Relaxed structures: amorphous SiO2/HfO2 with an oxide layer of 75% Nd and 25% V

Each slab has the added oxide between SiO2 below and HfO2 above. Learned potentials melted, quenched and relaxed it. DFT then relaxed only its middle, for up to 12 steps.

A slab (Hf24Nd6O110Si24V2), relaxed in r2SCAN:
166
Lattice="10.5 0 0 0 10.5 0 0 0 29" pbc="T T F"
O 6.755 5.609 5.124
O 3.919 6.022 5.114
O 9.316 6.219 5.132
O 10.026 8.776 5.13
O 8.464 3.611 5.298
O 1.366 6.71 5.297
O 8.96 0.891 5.513
Si 8.218 5.173 5.698
Si 10.4 7.28 5.698
O 2.693 2.35 5.811
Si 5.292 5.45 5.798
O 5.055 3.831 5.865
O 0.951 0.298 5.978
Si 9.948 10.167 5.981
Si 2.692 6.386 6.149
Si 8.991 2.382 6.218
O 4.995 1.237 6.505
Si 4.161 2.634 6.483
O 0.071 2.704 6.49
Si 1.38 1.749 6.577
O 3.12 7.67 7.043
O 5.299 9.043 7.117
O 2.547 5.173 7.242
O 5.401 6.365 7.165
O 8.339 5.241 7.317
O 10.437 7.407 7.329
O 9.418 9.768 7.479
Si 5.199 0.071 7.632
O 8.08 2.36 7.571
Si 4.609 7.704 7.7
O 3.86 3.095 8.005
O 1.715 1.569 8.14
O 6.625 0.3 8.339
Si 9.597 8.398 8.329
O 3.906 0.121 8.61
Si 3.162 4.442 8.569
O 8.208 7.57 8.598
Si 7.755 1.344 8.796
Si 8.342 5.941 8.757
Si 2.795 1.143 9.295
O 4.47 7.725 9.331
O 1.78 4.244 9.387
O 9.808 5.56 9.421
O 9.123 0.706 9.475
O 4.219 5.201 9.463
O 7.192 5.327 9.69
O 10.354 8.51 9.77
O 10.1 3.036 10.036
Si 0.314 4.455 10.034
O 7.526 2.25 10.18
O 1.673 0.564 10.312
O 3.634 2.154 10.298
Si 4.246 6.528 10.41
Si 9.133 1.897 10.615
Si 6.564 5.089 11.167
O 5.617 3.74 11.269
O 2.85 6.49 11.251
O 5.535 6.351 11.375
Si 9.994 8.58 11.368
O 8.456 9.154 11.394
Si 4.23 2.917 11.598
O 0.683 4.84 11.579
Si 1.758 0.188 11.867
O 3.109 9.794 11.911
O 3.148 4 12.145
O 0.503 9.662 12.135
O 9.222 1.684 12.168
Si 2.171 5.289 12.175
O 7.677 4.801 12.288
O 10.176 7.342 12.367
O 5.719 9.746 12.386
O 4.674 1.963 12.801
V 7.391 9.269 12.788
O 1.735 1.26 13.047
Si 4.237 9.527 13.022
Nd 7.112 2.606 13.081
O 7.52 7.79 13.476
O 3.962 8.002 13.519
O 1.772 5.734 13.635
Nd 9.679 5.199 13.752
O 8.148 10.313 13.859
Nd 1.508 8.022 14.025
Nd 10.246 1.398 14.412
O 8.827 3.195 14.377
O 3.902 10.265 14.445
Nd 3.403 2.008 14.859
O 5.682 3.504 14.935
O 1.318 2.792 15.339
O 4.844 6.329 15.294
O 0.008 6.69 15.333
O 0.261 9.714 15.273
Nd 8.756 8.363 15.43
O 7.479 5.62 15.475
Hf 4.508 8.384 15.527
O 6.223 9.381 15.565
V 5.926 5.104 15.668
O 2.487 8.368 16.212
O 2.394 1.128 17.041
O 10.332 1.178 17.125
O 2.392 4.666 17.125
O 7.575 1.069 17.248
O 4.997 1.16 17.169
O 10.287 4.6 17.232
O 5.445 4.554 17.337
Hf 0.955 6.27 17.291
O 7.754 8.332 17.324
Hf 1.08 9.922 17.288
Hf 1.198 2.933 17.429
O 10.443 8.152 17.444
O 5.013 8.273 17.443
Hf 6.312 2.663 17.636
Hf 6.453 9.85 17.628
O 2.565 6.575 18.592
O 7.925 3.071 18.719
Hf 3.784 4.804 18.728
O 2.603 9.759 18.727
Hf 3.686 1.07 18.761
Hf 9.079 1.128 18.77
O 2.728 2.907 18.872
Hf 9.096 4.731 18.897
O 8.013 6.318 18.914
Hf 3.795 8.093 18.939
Hf 8.986 8.098 18.886
O 10.466 2.832 19.235
O 0.048 6.312 19.218
O 7.911 9.927 19.163
O 10.466 10.03 19.163
O 5.222 2.762 19.261
O 5.14 9.99 19.293
O 4.959 6.354 19.369
O 4.029 1.14 20.937
O 9.28 1.145 20.935
O 4.033 4.641 20.938
O 9.283 4.646 20.936
O 4.035 8.146 20.94
O 9.286 8.138 20.938
O 1.304 1.139 21.131
O 6.554 1.141 21.134
O 1.308 4.641 21.133
O 6.558 4.642 21.132
O 1.313 8.14 21.131
O 6.56 8.139 21.133
Hf 0.19 2.891 21.418
Hf 5.44 2.891 21.421
Hf 0.192 6.391 21.422
Hf 5.444 6.39 21.422
Hf 0.193 9.888 21.418
Hf 5.441 9.889 21.422
Hf 2.775 1.139 22.52
Hf 8.025 1.141 22.519
Hf 2.775 4.638 22.521
Hf 8.027 4.641 22.521
Hf 2.779 8.139 22.523
Hf 8.029 8.139 22.521
O 1.626 2.888 22.947
O 4.067 2.89 22.89
O 6.877 2.892 22.948
O 9.317 2.893 22.887
O 4.07 6.388 22.891
O 9.321 6.39 22.893
O 1.628 9.888 22.947
O 4.07 9.891 22.895
O 6.879 9.889 22.948
O 9.319 9.892 22.886
O 1.629 6.39 22.951
O 6.88 6.39 22.95

A slab (Hf24Nd6O110Si24V2), relaxed in r2SCAN:
166
Lattice="10.5 0 0 0 10.5 0 0 0 30" pbc="T T F"
O 10.116 6.56 5.536
O 10.09 9.16 5.466
O 9.346 1.275 5.55
O 9.196 4.045 5.682
O 2.081 8.043 5.776
Si 0.441 7.893 6.048
O 7.469 5.895 6.216
Si 9.2 10.285 6.242
Si 9.087 5.543 6.327
O 7.614 9.796 6.338
O 4.703 9.292 6.366
O 5.853 1.203 6.532
Si 9.341 2.633 6.471
O 4.55 5.86 6.523
Si 3.198 8.731 6.848
Si 6.062 10.117 6.878
O 5.995 3.833 6.993
Si 6.083 5.442 6.99
O 0.166 2.857 7.373
O 2.293 9.936 7.442
Si 6.465 2.39 7.475
O 8.076 2.392 7.451
O 10.027 10.475 7.647
Si 3.392 6.002 7.724
O 0.282 7.858 7.689
O 1.754 5.787 7.791
O 9.614 5.577 7.904
O 3.493 7.612 8.001
Si 1.002 10.329 8.342
O 6.267 6.156 8.432
Si 0.398 6.431 8.5
O 6.15 9.936 8.494
O 3.85 4.76 8.694
O 1.461 1.271 8.923
Si 0.568 2.601 8.915
O 6.029 2.026 8.993
O 1.403 3.858 9.503
Si 6.273 0.567 9.697
O 0.874 9.452 9.691
O 9.792 2.294 9.79
Si 2.906 4.265 9.966
Si 6.259 6.347 10.046
O 0.47 6.859 10.059
O 7.71 0.833 10.429
O 7.87 6.357 10.364
O 4.998 7.311 10.356
O 7.771 3.572 10.627
Si 1.025 8.266 10.729
O 5.218 0.064 10.789
Si 8.567 2.171 10.795
O 2.869 5.622 10.83
O 3.418 3.074 10.911
O 2.577 8.096 11.176
Si 3.698 6.933 11.271
Si 7.779 5.009 11.368
O 6.091 5.295 11.426
O 0.217 8.644 12.087
Si 4.763 0.05 12.346
O 9.145 2.103 12.288
O 3.444 0.967 12.442
Si 2.945 2.491 12.378
O 1.306 2.424 12.477
O 8.761 5.112 12.578
O 4.151 6.668 12.801
O 4.371 9.106 12.935
O 6 0.62 13.215
Si 10.43 2.029 13.256
Si 0.403 9.399 13.545
O 3.588 3.363 13.554
O 10.401 0.439 13.703
V 5.579 5.684 13.655
O 6.327 4.13 13.948
V 3.151 8.141 13.946
O 1.985 9.487 13.933
O 6.63 6.851 14.023
Nd 10.069 6.172 14.058
O 1.987 6.907 14.081
O 10.22 3.032 14.514
O 10.026 8.511 14.549
Si 6.241 0.663 14.83
O 7.587 1.551 15.08
O 4.624 5.612 15.122
O 4.865 1.371 15.438
Hf 4.522 3.445 15.366
O 3.759 8.23 15.51
O 6.598 9.728 15.485
Hf 7.843 3.582 15.587
O 8.544 5.483 15.654
O 0.547 5.41 16.036
Nd 8.901 10.107 16.088
O 2.838 3.791 16.344
Hf 0.781 3.164 16.381
O 1.353 1.328 16.453
O 6.166 3.644 16.528
Nd 6.123 7.541 16.542
Nd 2.684 6.207 16.667
O 8.411 7.898 16.817
Nd 3.335 0.061 16.876
O 9.147 2.978 17.016
Hf 9.683 6.517 17.306
O 0.911 7.748 17.344
O 4.826 8.923 17.77
O 4.742 6.048 17.935
O 0.608 3.898 18.249
O 8.593 10.399 18.188
O 8.427 5.386 18.494
O 1.821 9.884 18.63
O 4.625 0.817 18.651
Hf 9.118 3.458 19.035
O 1.944 6.091 18.976
Hf 1.271 8.019 19.286
O 9.835 7.348 19.405
O 7.54 2.351 19.606
O 2.484 2.51 19.73
O 6.438 7.619 19.741
Hf 4.918 9.494 19.658
O 10.183 1.897 19.77
Hf 1.593 4.349 19.918
Hf 4.775 6.273 19.88
Hf 8.538 0.543 19.962
O 3.579 7.876 19.997
Hf 1.491 0.792 20.055
Nd 5.073 2.415 20.119
Hf 8.062 6.534 20.137
O 10.151 4.645 20.55
O 6.646 5.072 20.535
O 6.672 10.263 20.532
O 3.574 4.714 20.555
O 10.354 9.996 20.575
O 3.298 10.398 20.666
O 1.503 0.995 22.194
O 5.014 0.99 22.199
O 8.514 0.994 22.196
O 1.498 6.243 22.192
O 5.013 6.239 22.193
O 8.502 6.245 22.194
O 1.503 3.719 22.385
O 5.006 3.713 22.383
O 8.503 3.718 22.387
O 1.508 8.969 22.381
O 5.011 8.966 22.386
O 8.509 8.967 22.392
Hf 3.255 4.832 22.672
Hf 6.755 4.836 22.677
Hf 10.252 4.837 22.675
Hf 3.259 10.085 22.678
Hf 6.762 10.085 22.68
Hf 10.259 10.089 22.678
Hf 1.504 2.252 23.776
Hf 5.007 2.252 23.778
Hf 8.506 2.252 23.778
Hf 1.505 7.503 23.771
Hf 5.008 7.499 23.775
Hf 8.508 7.499 23.779
O 3.256 0.96 24.145
O 6.763 0.961 24.149
O 3.255 6.21 24.137
O 10.253 6.211 24.147
O 10.259 0.961 24.152
O 3.255 3.401 24.203
O 6.752 3.403 24.207
O 10.254 3.403 24.205
O 6.757 6.21 24.151
O 3.256 8.649 24.203
O 6.756 8.651 24.208
O 10.262 8.652 24.205

A slab (Hf24Nd6O110Si24V2), relaxed in r2SCAN:
166
Lattice="10.5 0 0 0 10.5 0 0 0 30" pbc="T T F"
O 8.869 8.301 5.433
O 10.175 5.834 5.554
O 0.759 0.532 5.69
O 0.396 3.266 5.736
O 6.502 7.397 5.68
O 6.655 10.052 5.683
O 6.299 2.237 5.819
O 8.28 4 5.834
O 0.887 8.255 5.995
Si 10.03 7.358 6.12
Si 7.415 8.677 6.077
Si 9.808 4.388 6.228
O 5.803 4.938 6.232
Si 6.811 3.659 6.426
Si 0.844 1.93 6.541
Si 6.358 0.833 6.664
Si 0.954 9.727 6.676
Si 6.037 6.415 6.875
O 2.39 1.992 7.104
O 2.43 9.941 7.344
O 4.859 0.7 7.38
O 4.779 7.23 7.517
O 7.738 0.859 7.562
O 10.222 1.77 7.74
O 9.678 7.114 7.684
O 7.6 8.695 7.719
O 10.159 9.803 7.698
Si 3.263 0.778 7.814
O 9.866 4.404 7.843
O 6.827 3.411 8.022
O 7.197 6.24 8.034
Si 9.21 0.554 8.21
Si 8.287 7.394 8.452
O 2.878 5.903 8.584
O 4.265 3.652 8.841
Si 3.914 7.117 8.86
Si 5.804 3.231 9.235
O 1.538 3.78 9.32
Si 10.413 4.076 9.322
O 3.186 0.938 9.437
Si 2.987 4.508 9.427
O 5.967 1.671 9.578
O 3.073 8.308 9.582
O 9.092 0.411 9.809
O 5.029 6.704 9.988
O 8.346 7.521 10.023
O 9.491 2.934 10.075
O 10.204 5.293 10.382
O 6.303 4.093 10.501
Si 9.025 1.612 10.882
Si 6.122 0.926 11.005
O 3.411 4.933 10.99
O 6.236 9.851 10.968
Si 3.225 0.969 11.063
Si 2.659 8.457 11.164
Si 4.411 6.16 11.389
O 1.141 8.022 11.453
O 7.555 1.582 11.586
O 2.149 2.062 11.611
O 2.829 9.992 11.615
O 4.681 1.343 11.694
Nd 7.242 8.123 11.817
Si 9.844 5.035 11.944
Si 6.667 4.448 12.021
O 3.634 7.435 12.03
O 10.112 1.411 12.096
O 8.248 4.732 12.161
O 5.783 5.881 12.26
O 0.326 3.867 12.529
O 9.302 8.898 12.473
Si 0.913 2.355 12.623
Si 0.082 7.913 12.687
O 10.08 6.378 12.784
O 6.069 3.458 13.105
O 1.163 1.762 14.086
O 0.666 8.425 14.102
O 6.756 9.218 14.101
Nd 9.942 10.496 14.136
O 3.443 4.319 14.609
Hf 5.447 3.922 14.923
O 6.792 5.241 15.212
O 8.565 8 15.725
V 7.161 9.062 15.682
O 8.319 0.087 15.827
O 5.881 2.292 15.835
V 2.961 4.999 16.128
O 9.694 5.702 16.101
O 2.442 6.575 16.061
O 0.595 10.321 16.073
O 6.102 7.717 16.286
Nd 0.411 7.785 16.407
Nd 1.968 1.571 16.491
Hf 7.801 6.158 16.589
O 10.208 2.41 16.678
O 1.806 3.972 16.921
O 4.46 4.728 16.935
O 6.258 9.974 17.228
Hf 9.484 0.654 17.419
Hf 10.145 4.279 17.524
Hf 6.024 1.478 17.572
O 3.998 1.202 17.843
O 8.174 4.618 17.946
O 9.91 9.256 18.11
O 7.938 1.566 18.33
O 0.503 6.034 18.314
O 7.444 7.249 18.33
Hf 5.642 8.319 18.283
O 0.834 0.872 18.598
O 4.245 6.853 18.784
O 5.655 2.737 19.175
O 4.102 9.42 19.242
O 10.223 3.369 19.43
Nd 4.246 4.54 19.423
Hf 4.059 0.957 19.931
O 2.776 2.763 19.95
Hf 0.273 9.573 19.867
O 1.735 8.158 19.979
Nd 7.781 3.222 20.091
Hf 0.55 6.444 20.207
Hf 0.942 2.046 20.257
Hf 7.692 6.923 20.285
O 5.997 8.05 20.31
Hf 3.714 7.81 20.406
O 9.569 7.977 20.357
O 6.266 5.296 20.585
O 2.214 0.283 20.725
O 5.753 0.501 20.725
O 9.742 0.56 20.69
O 9.239 5.479 20.729
O 2.487 5.783 20.699
O 0.653 1.677 22.336
O 4.156 1.673 22.335
O 7.661 1.677 22.339
O 0.656 6.928 22.348
O 4.159 6.923 22.344
O 7.664 6.926 22.343
O 0.66 4.401 22.543
O 4.156 4.397 22.533
O 7.661 4.399 22.538
O 0.66 9.648 22.535
O 4.161 9.646 22.529
O 7.665 9.648 22.533
Hf 2.411 0.263 22.815
Hf 5.912 0.264 22.819
Hf 9.412 0.267 22.821
Hf 2.409 5.515 22.831
Hf 5.909 5.514 22.824
Hf 9.411 5.517 22.832
Hf 0.658 2.925 23.925
Hf 4.157 2.925 23.921
Hf 7.659 2.928 23.925
Hf 0.661 8.181 23.93
Hf 4.162 8.179 23.925
Hf 7.663 8.18 23.926
O 2.406 1.632 24.286
O 5.908 1.632 24.291
O 9.409 1.635 24.296
O 5.905 4.074 24.348
O 2.411 6.886 24.302
O 5.914 6.884 24.296
O 9.41 6.887 24.305
O 2.414 9.329 24.349
O 5.912 9.326 24.347
O 2.41 4.074 24.358
O 9.408 4.076 24.358
O 9.412 9.331 24.353

A slab (Hf24Nd6O110Si24V2), relaxed in r2SCAN:
166
Lattice="10.5 0 0 0 10.5 0 0 0 29" pbc="T T F"
O 4.819 0.511 5.185
O 2.461 5.691 5.348
O 5.513 8.206 5.337
O 10.147 10.12 5.425
O 2.208 0.648 5.513
O 3.628 3.132 5.539
O 5.112 5.533 5.526
O 7.657 6.452 5.49
O 1.726 8.403 5.452
O 7.354 10.024 5.453
O 10.402 6.494 5.719
Si 5.764 9.775 5.78
Si 3.611 1.467 5.862
Si 6.106 6.777 5.929
Si 1.202 9.896 5.932
Si 3.704 4.766 5.951
Si 1.471 6.856 5.986
Si 8.765 9.824 6.269
Si 8.962 6.721 6.461
O 8.879 8.307 6.866
O 5.441 9.821 7.387
O 8.666 0.412 7.459
O 3.866 1.414 7.462
O 6.324 6.992 7.534
O 1.096 9.805 7.536
O 8.414 3.063 7.607
O 3.632 4.993 7.572
O 1.766 6.825 7.595
O 8.94 5.704 7.74
Si 5.03 0.634 8.279
O 6.371 1.542 8.329
Si 7.987 1.631 8.256
Si 3.048 6.274 8.417
Si 8.961 4.293 8.537
O 4.09 7.516 8.615
O 0.449 1.418 8.788
O 0.04 3.918 8.898
Si 5.707 7.427 8.969
Si 0.782 10.347 9.001
Si 0.706 2.719 9.688
O 6.057 8.846 9.689
O 10.147 9.418 9.701
O 4.467 0.524 9.785
O 8.457 1.477 9.808
O 7.999 4.311 9.829
O 4.856 3.522 9.932
O 2.86 5.561 9.866
O 6.371 6.362 10.008
O 2.204 3.034 10.112
O 1.953 10.4 10.079
Si 3.465 4.116 10.394
Si 3.339 0.062 10.862
Si 7.422 5.447 10.859
O 10.446 2.514 11.159
O 8.063 8.73 11.222
Si 6.514 9.161 11.226
Si 9.574 9.234 11.201
Si 9.019 1.659 11.308
O 8.859 6.146 11.296
O 3.642 9.027 11.276
O 6.326 0.112 11.855
O 9.555 0.208 11.918
Nd 5.636 2.513 11.857
O 3.523 4.04 12.01
O 6.671 4.856 12.148
O 3.307 1.043 12.152
O 10.309 8.156 12.152
O 7.988 2.263 12.315
O 5.815 8.075 12.281
O 0.883 5.896 12.497
Si 9.865 6.599 12.492
Si 4.241 8.386 12.61
Nd 1.671 3.098 12.868
O 3.567 6.939 12.865
Si 2.128 6.44 13.477
O 9.14 6.252 13.888
O 3.997 9.366 13.87
Nd 7.948 0.246 14.073
O 2.538 5.088 14.221
O 6.191 1.878 14.3
O 3.273 2.315 14.327
Nd 6.756 6.026 14.263
O 1.669 7.656 14.418
V 3.353 0.555 14.469
O 9.739 1.326 14.663
O 1.759 0.185 14.834
O 0.892 3.429 15.124
O 7.707 4.04 15.108
O 6.302 8.055 15.083
O 5.006 4.104 15.233
O 9.085 8.84 15.253
V 6.358 3.096 15.473
Hf 2.889 3.898 15.805
Hf 0.578 8.781 15.786
O 4.258 0.482 15.867
Nd 9.821 5.108 16.001
Nd 4.089 7.896 16.047
Hf 0.183 1.747 16.276
O 7.295 0.022 16.358
Hf 7.563 8.521 16.584
O 7.937 6.369 16.722
O 5.211 6.112 16.834
O 0.432 7.134 16.783
O 2.346 5.398 16.927
O 2.329 9.148 16.935
O 2.149 2.425 17.048
O 6.471 2.469 17.088
O 10.48 10.322 17.077
O 9.363 2.921 17.194
O 5.43 9.055 17.543
Hf 5.664 0.491 17.559
O 9.976 5.464 18.407
O 8.728 8.35 18.375
Hf 1.367 6.184 18.468
O 3.923 0.772 18.646
O 4.314 3.961 18.568
O 3.452 7.336 18.585
Hf 7.995 2.486 18.744
Hf 4.896 5.96 18.692
Hf 8.181 6.254 18.754
Hf 2.878 9.484 18.79
Hf 2.93 2.675 18.879
Hf 10.027 9.809 19.007
O 6.665 1.005 19.227
O 9.283 1.042 19.188
O 7.18 4.406 19.182
O 1.435 0.403 19.304
O 1.643 4.251 19.335
O 6.439 7.212 19.257
O 1.125 8.104 19.314
O 2.8 2.522 20.933
O 2.796 6.02 20.933
O 2.801 9.535 20.934
O 8.053 2.522 20.951
O 8.048 6.025 20.951
O 8.057 9.531 20.951
O 0.271 2.522 21.138
O 5.527 2.524 21.143
O 0.268 6.021 21.134
O 5.522 6.026 21.137
O 0.273 9.524 21.139
O 5.528 9.527 21.142
Hf 1.388 0.774 21.42
Hf 6.642 0.775 21.437
Hf 1.384 4.272 21.417
Hf 6.638 4.274 21.433
Hf 1.383 7.772 21.416
Hf 6.637 7.775 21.434
Hf 4.047 2.523 22.524
Hf 9.305 2.519 22.534
Hf 4.046 6.023 22.521
Hf 9.302 6.02 22.533
Hf 4.05 9.527 22.522
Hf 9.307 9.522 22.534
O 2.757 0.778 22.895
O 8.011 0.774 22.913
O 2.753 4.275 22.89
O 8.007 4.273 22.907
O 2.754 7.776 22.885
O 8.007 7.774 22.907
O 10.45 7.768 22.949
O 5.197 0.774 22.956
O 10.454 0.771 22.954
O 5.193 4.277 22.951
O 10.45 4.271 22.952
O 5.192 7.774 22.953

A slab (Hf24Nd6O110Si24V2), relaxed in r2SCAN:
166
Lattice="10.5 0 0 0 10.5 0 0 0 30" pbc="T T F"
O 3.032 5.545 5.476
O 1.016 7.548 5.511
O 3.666 2.724 5.553
O 10.329 9.98 5.702
O 8.821 7.913 5.777
O 4.324 0.111 5.938
O 6.169 8.656 5.901
O 1.853 0.997 6.084
O 6.963 6.157 6.141
O 3.54 8.05 6.139
O 9.912 2.078 6.198
Si 3.625 4.202 6.243
Si 2.386 6.914 6.158
Si 10.304 8.427 6.18
Si 3.38 1.358 6.405
Si 7.364 7.682 6.445
Si 0.332 0.782 6.52
Si 4.714 9.126 6.482
O 7.902 3.769 6.63
O 5.187 4.408 6.61
O 10.488 4.592 6.921
Si 6.7 4.818 6.987
Si 9.413 3.357 7.065
O 2.556 3.998 7.466
O 1.871 6.428 7.642
O 10.494 8.426 7.81
Si 1.29 4.928 7.878
O 3.558 1.579 8.012
O 7.48 7.823 8.044
O 0.295 0.471 8.123
O 4.841 9.188 8.084
O 9.469 2.91 8.626
O 6.757 5.049 8.598
Si 10.331 9.633 8.899
O 4.723 3.605 9.226
O 8.782 9.735 9.343
Si 4.178 2.113 9.377
O 0.935 4.473 9.409
Si 7.707 8.517 9.491
Si 4.961 9.787 9.545
O 5.236 0.886 9.722
Si 10.119 3.626 9.922
Si 5.706 4.74 9.869
O 0.892 9.448 10.107
O 6.335 9.15 10.169
O 3.645 9.326 10.345
O 3.045 2.16 10.51
O 9.182 4.796 10.527
O 4.745 5.765 10.607
O 8.291 7.515 10.576
O 6.692 4.037 11.021
O 10.267 2.502 11.078
Si 2.188 9.41 11.08
Si 8.063 4.631 11.667
O 2.053 8.04 11.941
O 2.291 0.204 12.032
Si 3.133 1.606 12.05
Si 8.431 7.427 12.219
O 8.254 1.082 12.386
Nd 3.209 5.17 12.378
O 4.663 1.491 12.503
Si 9.447 2.151 12.48
O 7.786 5.961 12.498
O 10.026 7.381 12.5
Nd 6.439 10.378 12.652
O 2.314 2.781 12.835
O 8.56 3.543 12.775
O 7.641 8.553 12.996
Si 0.979 7.656 13.142
O 0.019 1.789 13.607
O 4.674 4.517 13.66
O 1.615 6.342 13.8
Nd 6.258 3.083 13.944
O 0.882 8.94 14.119
Si 1.47 2.304 14.251
O 6.094 0.837 14.742
O 2.367 1.12 14.861
O 1.215 3.663 15.008
O 7.952 5.441 15.325
O 8.052 2.749 15.504
V 0.856 9.344 15.844
O 10.402 0.194 16.078
Nd 1.253 5.559 16.117
Nd 8.044 0.47 16.246
O 3.536 5.601 16.229
Nd 4.157 0.544 16.251
O 5.889 3.809 16.309
V 8.086 4.253 16.375
O 10.388 8.082 16.461
O 2.509 9.148 16.454
O 3.405 3.018 16.709
Si 4.374 4.34 16.68
O 6.31 9.562 16.797
O 9.759 4.236 16.925
O 8.148 2.021 18.241
O 7.643 4.621 18.226
O 1.216 7.026 18.299
O 4.285 9.845 18.34
O 8.471 9.828 18.301
O 1.189 1.87 18.389
O 4.761 1.854 18.404
O 1.319 4.375 18.402
O 4.621 4.47 18.387
O 4.678 7.308 18.392
O 8.089 7.295 18.35
Hf 6.381 8.457 18.428
O 1.081 9.582 18.517
Hf 10.076 3.072 18.634
Hf 2.86 8.371 18.645
Hf 9.92 8.29 18.655
Hf 2.883 3.004 18.754
Hf 6.372 3.069 18.806
Hf 8.218 0.491 19.928
Hf 1.196 5.733 19.919
Hf 8.062 5.831 19.868
Hf 4.661 5.871 19.948
Hf 1.14 0.44 19.954
Hf 4.664 0.46 19.954
O 9.901 1.59 20.123
O 9.899 6.814 20.081
O 2.921 1.559 20.186
O 6.481 1.606 20.211
O 9.846 4.293 20.219
O 2.894 6.878 20.158
O 6.394 6.865 20.21
O 6.393 9.584 20.171
O 2.929 4.314 20.381
O 6.352 4.308 20.387
O 2.877 9.526 20.394
O 9.861 9.528 20.407
O 1.136 0.185 22.037
O 4.643 0.187 22.032
O 8.146 0.181 22.041
O 1.133 5.433 22.038
O 4.642 5.432 22.034
O 8.138 5.431 22.037
O 1.137 2.908 22.226
O 4.64 2.911 22.227
O 8.137 2.904 22.227
O 1.141 8.16 22.229
O 4.645 8.162 22.217
O 8.147 8.157 22.229
Hf 2.887 4.028 22.519
Hf 6.391 4.029 22.521
Hf 9.886 4.027 22.519
Hf 2.894 9.28 22.515
Hf 6.397 9.28 22.516
Hf 9.894 9.28 22.527
Hf 1.139 1.444 23.618
Hf 4.641 1.445 23.616
Hf 8.139 1.443 23.622
Hf 1.138 6.694 23.618
Hf 4.641 6.697 23.611
Hf 8.14 6.692 23.619
O 2.895 0.156 23.983
O 6.391 0.156 23.985
O 9.894 0.155 23.998
O 2.888 2.596 24.046
O 9.887 2.595 24.047
O 2.888 5.408 23.983
O 6.391 5.406 23.99
O 9.888 5.403 23.99
O 2.894 7.847 24.04
O 6.389 7.848 24.041
O 6.389 2.597 24.051
O 9.891 7.845 24.054
